Relaxed structures: amorphous Ge8S50Te42

A learned potential made each cell by melting and quenching, and DFT then relaxed it at 0 K.

A cell of the glass, with its volume free (Ge8S50Te42), relaxed in r2SCAN+rVV10:
100
Lattice="14.4208 0 0 0 14.4208 0 0 0 14.4208" pbc="T T T"
Te 14.295 7.57 0.145
Te 4.482 3.614 0.164
S 10.455 7.455 0.522
S 6.324 13.603 0.617
Te 3.903 7.473 0.908
S 4.718 9.736 0.886
Te 0.529 10.177 0.946
S 7.411 5.576 1.133
Ge 10.795 14.294 1.395
S 10.258 12.127 1.561
Ge 9.759 3.222 1.998
Te 6.976 9.902 1.976
S 9.066 1.078 2.197
Te 1.857 13.575 2.158
S 13.536 6.835 2.295
Te 0.878 3.347 2.384
S 12.707 0.359 2.501
S 8.526 4.95 2.732
S 2.344 8.563 2.794
S 4.489 1.688 2.854
S 2.393 5.061 3.048
S 11.511 3.696 3.293
Te 3.808 12.04 3.347
Ge 1.058 6.875 3.394
S 6.118 2.732 3.515
S 10.685 11.946 3.607
S 5.738 8.583 3.739
S 10.342 8.073 4.033
Te 5.874 14.016 3.998
Te 11.834 1.562 4.391
Te 9.147 10.095 4.405
Te 13.502 11.261 4.428
S 6.485 11.792 5.099
S 6.838 8.651 5.435
Te 1.299 0.966 5.49
S 0.348 7.077 5.521
Te 14.293 3.412 5.581
Te 4.619 2.851 5.699
S 1.078 10.696 5.699
S 8.752 14.171 5.673
Te 7.724 6.245 5.997
Te 2.613 12.534 5.958
S 8.867 1.766 6.124
Te 4.739 5.895 6.131
S 5.064 0.268 6.175
S 12.073 11.594 6.335
Te 11.25 7.483 6.366
Te 1.51 5.378 6.804
Te 12.289 13.917 7.091
S 8.87 13.019 7.331
S 9.111 7.667 7.469
Te 6.616 11.964 7.534
Te 7.02 2.455 7.608
S 3.389 3.067 7.985
S 8.035 4.505 8.02
Te 0.76 14.407 8.043
S 2.198 9.004 8.252
Te 11.711 2.702 8.464
Te 3.531 0.815 8.896
Te 4.409 6.032 8.889
S 12.319 6.885 8.938
S 10.135 9.968 9.128
Te 4.585 8.816 9.198
S 13.417 10.472 9.291
S 3.766 12.111 9.745
Te 14.041 3.195 9.83
Ge 11.947 8.805 9.825
Ge 1.084 9.966 9.858
S 7.074 8.144 9.988
Te 11.793 13.319 9.976
Te 10.225 1.188 10.233
S 7.518 11.937 10.309
S 1.842 12.045 10.39
Ge 8.316 9.875 10.493
S 5.838 2.834 10.741
Te 13.176 5.12 11.584
Te 5.339 0.397 11.652
S 3.121 5.988 11.675
S 1.09 8.612 11.665
S 7.543 3.178 11.783
Te 5.361 11.807 12.045
S 9.127 6.226 12.064
S 12.133 8.704 12.063
Te 3.464 8.261 12.277
Te 5.475 5.066 12.448
S 8.827 9.865 12.697
Ge 10.138 8.088 12.819
Te 11.442 12.448 12.885
Te 14.178 11.889 13.223
Te 0.83 0.897 13.4
S 5.819 7.286 13.51
S 3.301 12.119 13.526
Te 7.287 1.07 13.605
S 13.296 3.846 13.642
S 11.242 0.305 13.669
Te 1.398 3.673 13.898
S 7.025 11.943 14.123
Ge 9.238 5.72 14.232
Te 3.429 14.398 14.219
S 10.083 3.637 14.26

A cell of the glass, with its volume free (Ge8S50Te42), relaxed in r2SCAN+rVV10:
100
Lattice="14.5703 0 0 0 14.5703 0 0 0 14.5703" pbc="T T T"
S 2.089 9.074 0.093
Te 9.382 1.129 0.304
S 0.685 5.43 0.322
Te 9.572 8.461 0.314
Te 2.122 0.835 0.839
Te 10.549 11.791 0.808
S 2.11 13.012 0.801
Te 5.665 3.318 0.903
Te 12.455 13.869 1.019
S 11.584 5.176 1.366
Te 7.73 4.974 1.679
Te 3.575 5.316 1.99
Te 1.455 7.577 1.999
S 6.506 14.052 2.11
S 13.695 2.429 2.534
S 9.448 7.703 2.567
S 11.674 10.511 2.598
S 5.093 12.749 2.775
S 0.421 10.732 2.958
Ge 12.101 3.847 3.077
S 5.342 8.361 3.052
Te 2.816 9.678 3.346
S 10.352 2.536 3.586
Te 1.341 3.121 3.675
Ge 9.911 9.64 3.654
S 7.363 0.163 3.828
S 13.073 6.838 3.815
S 8.032 10.84 3.786
S 0.584 12.597 3.794
Te 8.513 4.086 4.097
Te 3.521 14.293 4.094
S 10.089 13.313 4.178
Te 5.452 1.781 4.353
Te 4.716 5.594 4.446
Te 12.169 14.395 4.487
Ge 6.587 9.261 4.575
S 12.249 5.253 4.857
S 1.307 1.238 5.168
S 3.565 3.583 5.294
S 13.762 12.682 5.293
S 7.765 7.632 5.63
Te 14.314 8.02 5.607
S 10.97 9.235 5.589
S 1.293 6.107 5.792
S 5.163 10.216 6.047
Te 10.578 13.641 6.693
Te 14.043 2.759 6.816
Ge 9.216 8.807 6.867
S 2.675 12.606 6.952
Te 6.296 1.511 7.065
S 8.704 4.715 7.492
S 13.139 7.687 7.534
S 8.475 10.794 7.548
Te 6.364 4.158 7.637
Te 2.492 6.747 7.745
S 0.904 11.851 7.743
Ge 6.369 10.23 7.905
S 1.402 9.897 7.983
S 12.645 3.874 8.471
S 10.972 2.588 8.58
Te 12.171 11.033 8.626
Te 1.109 1.382 8.702
S 9.902 7.774 8.724
S 6.132 8.159 8.823
Ge 3.684 12.077 8.905
Te 12.638 13.723 9.042
S 5.884 12.017 9.141
S 9.538 3.856 9.206
Te 3.31 3.236 9.391
S 2.921 10.011 9.403
Te 0.413 6.331 9.514
Ge 8.031 7.944 9.983
S 2.96 13.626 10.322
S 13.445 10.332 10.536
S 0.039 1.72 10.687
Te 1.906 4.605 11.248
Te 6.094 4.772 11.233
S 8.138 6.094 11.249
S 9.524 13.943 11.201
S 8.125 9.714 11.395
Te 3.72 7.373 11.543
Te 11.865 2.83 11.795
Te 12.067 13.756 11.862
S 4.839 9.583 12.177
S 3.323 12.718 12.15
Te 12.122 6.169 12.43
Te 11.981 10.88 12.44
Te 1.291 8.376 12.538
S 0.126 13.541 12.454
S 5.26 12.933 12.555
S 6.71 9.136 12.794
Te 2.964 1.505 12.864
Te 5.588 0.832 13.085
Te 9.36 3.114 13.063
Te 8.56 13.478 13.284
Te 4.992 5.595 13.651
S 13.228 2.67 13.754
Te 12.299 8.27 14.314
Ge 13.223 4.84 14.406
Te 0.021 12.157 14.356

A cell of the glass, with its volume free (Ge8S50Te42), relaxed in r2SCAN+rVV10:
100
Lattice="14.4503 0 0 0 14.4503 0 0 0 14.4503" pbc="T T T"
Te 4.7 3.883 0.403
Te 12.087 3.424 0.537
S 5.49 8.084 0.464
S 6.107 1.934 0.732
S 8.736 4.468 0.777
Te 7.31 11.094 0.821
Te 11.284 12.63 1.264
Te 0.352 11.189 1.544
Te 14.249 7.207 1.652
S 9.105 0.898 1.806
Te 12.653 1.041 1.873
Ge 7.823 2.752 1.889
S 10.471 4.507 1.919
Te 2.426 13.918 2.138
S 0.535 3.597 2.633
Te 2.325 6.806 2.595
S 9.076 8.043 2.596
S 3.09 9.148 2.634
S 3.454 1.539 2.937
S 7.513 6.815 2.855
Te 6.571 13.437 3.021
S 13.391 12.193 3.153
S 1.617 10.16 3.574
Te 10.556 1.085 3.761
Te 11.93 9.544 3.772
S 7.507 3.355 3.982
S 10.62 7.493 3.95
Ge 1.779 2.489 4.124
Te 13.534 4.847 4.142
S 6.079 7.657 4.128
Te 8.946 11.799 4.446
Te 5.336 11.573 4.606
S 0.439 0.764 4.707
Te 4.838 3.849 4.919
Te 2.756 12.643 4.889
Te 7.675 0.878 5.146
S 10.99 10.828 5.61
S 12.592 3.213 5.659
S 2.414 3.872 5.738
Te 6.004 6.121 6.013
S 2.768 7.624 6.105
Te 3.724 0.474 6.302
S 8.618 13.225 6.374
S 0.806 7.673 6.629
Te 9.682 4.773 6.829
Ge 0.174 0.989 6.89
Te 9.491 8.629 7.086
S 13.161 13.746 7.113
S 12.024 7.311 7.212
S 0.609 9.643 7.226
S 13.764 3.034 7.346
Te 8.239 2.597 7.674
S 3.705 7.981 7.946
Te 7.412 10.397 7.928
S 2.064 0.538 8.027
S 3.546 11.509 8.296
Te 6.116 13.785 8.296
Te 5.747 3.696 8.391
Te 8.3 6.721 8.733
Ge 2.336 9.626 8.702
Te 11.895 5.629 8.815
S 10.752 1.096 8.928
Ge 12.392 14.066 9.179
Te 3.023 5.222 9.567
S 1.607 3.295 10.024
S 14.139 6.392 9.965
S 11.492 12.241 9.986
S 4.53 14.402 9.989
Te 6.737 8.772 10.055
Te 7.898 12.668 10.2
S 14.191 0.302 10.359
Te 3.117 12.378 10.474
Te 13.527 10.974 10.653
Ge 9.782 1.338 10.948
S 2.048 9.705 10.851
S 9.343 3.519 11.078
Te 6.818 3.736 11.243
Ge 0.136 4.593 11.16
Te 11.786 9.012 11.21
S 7.835 0.395 11.411
S 12.609 3.547 11.366
S 4.367 5.168 11.583
Ge 13.163 1.451 11.976
S 9.694 6.634 11.955
Te 7.27 6.389 12.259
S 11.179 0.568 12.528
Te 5.154 11.656 12.599
Te 3.45 2.755 12.659
S 1.138 5.219 13.067
Te 14.351 7.316 13.338
S 4.932 13.792 13.439
Te 2.287 0.234 13.525
S 4.005 8.551 13.55
S 0.008 1.545 13.75
S 10.656 6.719 13.729
Te 9.057 12.529 13.811
Te 11.324 9.122 14.013
S 3.437 10.466 13.971
S 7.277 8.663 14.124
S 12.751 11.757 14.113

A cell of the glass, with its volume free (Ge8S50Te42), relaxed in r2SCAN+rVV10:
100
Lattice="14.4733 0 0 0 14.4733 0 0 0 14.4733" pbc="T T T"
S 11.317 0.279 0.594
Te 0.556 2.399 0.871
S 12.826 12.117 0.877
Te 2.925 0.709 1.042
S 4.136 5.427 1.063
S 8.172 1.298 1.336
Te 8.77 5.424 1.384
Te 12.369 5.555 1.399
S 5.383 13.385 1.431
Te 3.447 7.933 1.475
S 7.927 7.651 1.645
Te 0.442 6.872 1.724
Te 10.01 8.968 2.014
S 11.622 13.351 2.034
Te 6.123 2.367 2.077
S 2.755 10.45 2.188
S 0.068 0.51 2.63
S 6.605 10.438 2.627
S 3.99 4.437 2.819
Te 12.984 9.818 3.028
Te 7.612 12.588 2.97
Te 1.489 4.186 3.396
S 5.024 7.853 3.402
Ge 4.491 10.818 3.453
Te 7.508 4.295 3.575
S 13.411 3.725 4.026
Te 10.569 6.916 4.078
Te 10.178 2.508 4.319
Ge 13.703 1.565 4.363
S 4.426 12.895 4.363
S 9.524 11.469 4.587
Te 2.62 1.965 4.721
S 12.662 7.976 4.66
S 8.521 0.873 4.842
S 4.386 9.084 4.899
Te 12.963 11.829 4.965
S 6.31 12.942 5.092
S 11.809 0.788 5.18
S 0.852 12.225 5.259
Te 8.566 8.158 5.667
S 0.737 1.372 6.052
S 9.137 11.87 6.504
Te 4.895 6.054 6.607
S 0.593 8.824 6.566
S 11.972 5.652 6.723
S 6.104 2.589 6.868
Ge 8.067 1.451 7.001
Te 7.646 5.952 7.049
Ge 1.308 10.906 7.007
Te 0.899 5.068 7.353
S 3.515 11.022 7.417
S 11.56 9.355 7.58
Te 10.918 13.417 7.597
S 9.678 2.697 7.812
S 3.564 0.164 7.991
Te 13.13 3.624 7.999
Ge 13.69 9.249 8.284
S 7.329 14.285 8.362
Ge 5.533 1.14 8.47
Te 3.848 7.592 8.555
Te 2.692 3.582 8.74
Te 10.593 5.9 8.685
S 0.069 11.252 8.85
S 8.222 9.411 8.988
Ge 10.36 10.045 9.346
Te 3.584 12.589 9.268
Te 0.259 1.732 9.633
S 10.219 12.269 9.596
S 14.109 7.644 9.775
Te 12.172 0.479 10.142
S 5.251 2.227 10.386
Te 9.975 2.315 10.382
Te 7.106 4.112 10.483
Ge 12.02 7.242 10.461
Te 3.278 5.829 10.708
Te 7.234 7.894 10.66
S 8.831 6.222 11.099
S 11.152 9.177 11.238
S 2.883 0.108 11.601
Te 14.001 3.687 11.621
S 8.594 11.551 11.891
S 12.071 5.875 12.207
S 1.258 13.861 12.533
S 4.081 7.389 12.594
S 1.608 10.221 12.686
S 10.146 2.842 13.041
S 5.994 6.83 12.986
Te 7.715 9.772 13.064
Te 6.447 4.273 13.169
Te 4.171 1.529 13.289
Te 1.622 4.237 13.267
Te 5.04 10.806 13.342
Te 8.187 1.584 13.355
S 14.412 9.252 13.376
Te 9.848 13.276 13.672
S 0.596 7.352 13.79
S 11.569 11.388 13.905
Te 2.073 12.157 14.143
S 6.107 12.909 14.096
Te 11.283 7.4 14.152

A cell of the glass, with its volume free (Ge8S50Te42), relaxed in r2SCAN+rVV10:
100
Lattice="14.5565 0 0 0 14.5565 0 0 0 14.5565" pbc="T T T"
Te 7.149 6.896 0.001
Ge 3.576 6.362 0.289
S 13.81 2.651 0.425
Te 10.483 2.424 0.644
Te 7.722 2.586 0.589
S 2.099 4.75 0.651
S 4.34 0.737 0.815
Te 1.923 1.373 0.812
S 9.308 10.657 1.145
S 1.017 13.759 1.082
S 2.67 8.271 1.206
S 5.515 5.738 1.271
Te 10.9 5.057 1.357
S 4.199 11.301 1.424
S 4.472 9.291 1.58
Te 12.366 8.53 1.867
S 11.988 13.417 2.194
S 8.046 11.459 2.539
S 8.348 13.498 2.598
Te 14.38 6.137 2.85
Te 2.339 4.874 3.195
Te 13.902 0.043 3.328
Te 7.356 2.187 3.276
Te 13.787 10.294 3.42
Ge 10.339 13.59 3.689
Te 2.47 1.51 3.839
S 7.827 4.45 3.963
S 2.442 12.47 3.981
Te 10.243 4.805 4.065
S 3.828 14.071 4.054
Te 6.227 8.719 4.277
S 10.647 1.034 4.63
S 13.238 5.103 4.596
S 5.441 6.488 4.677
S 3.483 10.919 4.747
Te 0.791 8.29 4.823
S 10.692 11.8 4.978
S 12.493 0.521 5.38
S 8.328 8.745 5.437
S 1.902 5.882 5.779
Te 0.388 12.145 5.961
S 7.346 12.486 6.18
Te 12.984 7.387 6.277
Te 3.964 2.58 6.682
Te 4.081 6.297 6.674
Ge 9.505 12.197 6.827
Te 11.951 3.173 7.148
S 8.444 1.95 7.226
Te 2.66 10.93 7.198
Te 3.616 14.398 7.246
Ge 7.694 9.514 7.428
S 13.079 11.156 7.386
S 6.281 11.272 7.464
Te 0.075 3.338 7.554
S 10.68 13.792 7.883
Te 10.333 6.698 8.02
S 13.437 9.24 7.956
Te 7.354 3.861 8.248
S 9.601 10.437 8.193
S 6.942 7.817 8.665
Ge 9.191 0.586 8.836
Te 14.297 0.835 8.799
S 5.217 3.007 8.763
S 10.731 4.495 8.85
Te 1.138 7.461 9.028
Te 4.817 8.661 9.508
Te 2.316 0.303 9.65
S 2.534 5.688 9.751
S 7.54 13.956 9.763
Te 13.48 12.332 10.001
Te 1.57 11.427 10.074
Te 11.334 8.117 10.36
S 10.379 1.43 10.544
Te 13.55 5.792 10.598
S 1.552 9.075 10.864
S 6.732 11.32 11.064
Te 1.194 4.205 11.393
S 10.357 11.947 11.518
S 8.782 2.263 11.555
Ge 7.454 0.452 11.737
S 5.402 1.349 11.79
Te 5.631 9.322 12.017
S 13.802 13.704 12.011
Te 7.282 5.386 12.19
S 10.313 6.981 12.158
Te 4.655 4.526 12.303
Ge 8.352 11.804 12.503
Te 11.773 4.729 12.581
S 3.752 6.77 12.677
S 2.094 1.216 12.751
Te 11.702 10.33 12.758
S 3.837 12.621 12.909
S 13.73 3.085 13.047
Ge 4.042 0.3 13.225
S 7.967 13.778 13.52
Te 13.372 12.343 13.946
Te 13.957 8.28 14.013
S 8.215 10.144 14.032
S 5.189 11.949 14.292
Te 0.934 10.491 14.353

A cell of the glass, with its volume free (Ge8S50Te42), relaxed in r2SCAN+rVV10:
100
Lattice="14.4911 0 0 0 14.4911 0 0 0 14.4911" pbc="T T T"
S 5.262 2.543 0.088
Te 12.615 9.631 0.119
S 9.982 5.402 0.32
Te 1.181 1.945 0.374
S 2.278 5.903 0.551
S 13.455 5.292 0.657
S 8.777 1.97 1.075
Te 7.179 10.914 1.619
Te 3.935 7.259 1.723
Ge 10.898 1.727 1.808
Te 3.476 1.918 1.897
Ge 11.594 5.164 1.883
Ge 0.617 5.858 2.036
S 6.806 5.087 2.104
Te 13.525 13.651 2.229
Te 10.035 8.35 2.306
S 2.286 12.78 2.45
Te 13.227 10.907 2.549
S 11.193 14.257 2.801
S 4.976 5.432 2.988
S 5.803 9.336 3.042
Te 5.569 14.028 3.023
Te 2.282 10.458 3.121
S 11.337 3.393 3.245
S 0.398 7.693 3.304
S 11.552 6.836 3.364
S 7.56 12.49 3.364
S 8.193 5.503 3.566
S 0.887 4.382 3.703
Te 6.705 1.851 3.862
S 8.254 7.495 3.87
S 4.506 10.432 4.135
S 1.952 1.317 4.305
Te 10.501 10.761 4.362
Ge 1.995 13.673 4.524
Ge 0.46 6.162 4.98
S 0.288 12.529 5.5
Te 12.987 1.922 5.594
Te 11.579 13.019 5.874
S 3.556 12.868 5.961
Te 8.275 10.417 6.113
S 13.192 5.991 6.245
S 2.271 6.574 6.241
Te 5.816 1.354 6.475
Te 9.28 14.287 6.598
Te 10.655 2.298 6.882
Te 7.608 6.683 7.115
Te 13.232 8.382 7.146
Te 1.567 2.853 7.294
S 4.909 8.935 7.299
Te 1.816 11.776 7.282
S 14.427 1.127 7.408
Te 5.458 3.814 7.587
Te 1.485 8.359 7.698
Te 9.536 8.581 7.784
S 11.698 11.656 8.007
S 5.7 7.437 8.448
S 13.527 10.879 8.373
Te 6.543 12.599 8.395
Te 8.007 4.261 8.714
S 0.486 4.483 8.703
Te 4.407 10.719 9.042
S 10.845 5.658 9.134
S 7.832 1.605 9.43
S 5.182 14.329 9.575
S 1.528 13.785 9.948
S 1.762 9.918 10.237
S 11.01 0.646 10.339
S 3.35 6.221 10.522
Ge 0.778 3.65 10.723
Te 12.083 13.071 10.797
S 2.717 2.524 11.028
Te 3.674 13.064 10.957
Te 1.044 7.29 11.093
Te 8.39 12.071 11.155
S 13.891 1.973 11.287
Te 11.278 6.133 11.347
Te 8.799 0.898 11.442
S 7.071 6.472 11.429
Te 12.563 8.587 11.353
Ge 1.294 0.848 11.541
Te 9.028 8.102 11.553
S 9.114 3.369 12.068
Te 0.815 11.215 12.057
Te 4.272 4.906 12.231
S 0.249 5.209 12.197
S 6.15 12.067 12.282
S 4.655 8.778 12.592
S 5.362 1.196 13.067
S 12.558 13.543 13.147
Te 5.963 6.882 13.537
S 1.49 14.406 13.57
S 8.555 8.729 13.713
Te 9.654 11.575 13.656
S 10.651 13.806 13.841
Ge 9.9 3.261 14.108
S 3.826 9.848 14.073
Te 1.108 9.492 14.166
Te 6.055 13.515 14.21
S 11.902 2.261 14.365
